Relaxed structures from a DFT study of the reaction MoO2Cl2* + H* → MoO2Cl* + HCl* on Si-terminated tetragonal MoSi2(112) precovered with 7.3 H per nm²

They can include metastable forms and reference structures, such as a clean host or a free molecule. Learned potentials proposed many of the starting structures, and made any amorphous part.

A slab (H9Mo24Si60), relaxed in rev-vdW-DF2 with the first 48 atoms held:
93
Lattice="12.8556 0 0 -3.222 9.6417 0 0 0 25" pbc="T T F"
Si 3.178 3.18 6
Si 9.606 3.18 6
Si -0.039 6.394 6
Si 6.389 6.394 6
Si 3.172 9.608 6
Si 9.6 9.608 6
Si 5.609 2.397 6.673
Si 12.036 2.397 6.673
Si 2.392 5.611 6.673
Si 8.82 5.611 6.673
Si -0.825 8.825 6.673
Si 5.603 8.825 6.673
Mo 1.581 1.583 7.321
Mo 8.009 1.583 7.321
Mo 4.793 4.797 7.321
Mo 11.22 4.797 7.321
Mo 1.576 8.011 7.321
Mo 8.004 8.011 7.321
Si 3.982 0.769 7.968
Si 10.41 0.769 7.968
Si 0.765 3.983 7.968
Si 7.193 3.983 7.968
Si 3.977 7.197 7.968
Si 10.404 7.197 7.968
Si 3.196 3.199 8.641
Si 9.624 3.199 8.641
Si -0.02 6.413 8.641
Si 6.407 6.413 8.641
Si 3.191 9.627 8.641
Si 9.619 9.627 8.641
Mo 5.597 2.385 9.289
Mo 12.024 2.385 9.289
Mo 2.38 5.599 9.289
Mo 8.808 5.599 9.289
Mo -0.836 8.813 9.289
Mo 5.591 8.813 9.289
Si 1.57 1.571 9.937
Si 7.997 1.571 9.937
Si 4.781 4.785 9.937
Si 11.209 4.785 9.937
Si 1.564 7.999 9.937
Si 7.992 7.999 9.937
Si 4 0.787 10.609
Si 10.428 0.787 10.609
Si 0.784 4.001 10.609
Si 7.212 4.001 10.609
Si 3.995 7.215 10.609
Si 10.423 7.215 10.609
Mo 9.622 9.616 11.226
Mo 3.194 3.176 11.271
Mo 9.604 3.2 11.313
Mo -0.033 6.407 11.273
Mo 6.43 6.403 11.334
Mo 3.166 9.631 11.264
Si 5.613 2.377 11.877
Si 11.987 2.407 11.863
Si 2.388 5.612 11.874
Si 8.783 5.657 11.901
Si -0.847 8.835 11.883
Si 5.634 8.794 11.906
Si 7.993 1.534 12.604
Si 1.655 1.566 12.599
Si -1.541 4.795 12.611
Si 4.752 4.782 12.636
Si 8.091 8.084 12.61
Si 1.57 7.997 12.748
Mo 10.421 0.782 13.144
Mo 3.989 7.213 13.118
Mo 3.999 0.782 13.225
Mo 0.817 4.006 13.156
Mo 7.209 3.97 13.223
Mo -2.383 7.272 13.152
Si 3.152 3.227 13.856
Si -0.022 6.372 13.87
Si 6.222 6.422 13.906
Si 3.118 9.621 13.851
Si 9.625 3.002 13.97
Si -0.28 1.948 14.166
Si 9.475 5.338 14.263
Si 5.433 2.608 14.481
Si 2.365 5.797 14.507
Si -0.766 8.798 14.505
Si 5.37 9.174 14.505
Si 9.297 9.215 14.463
H 7.93 3.035 14.597
H 6.608 4.939 14.664
H 7.259 7.148 14.755
H 3.573 0.626 14.92
H 9.008 8.97 15.925
H 5.489 2.556 15.982
H 2.337 5.665 16.01
H -0.818 8.718 16.008
H 5.43 9.041 16.008
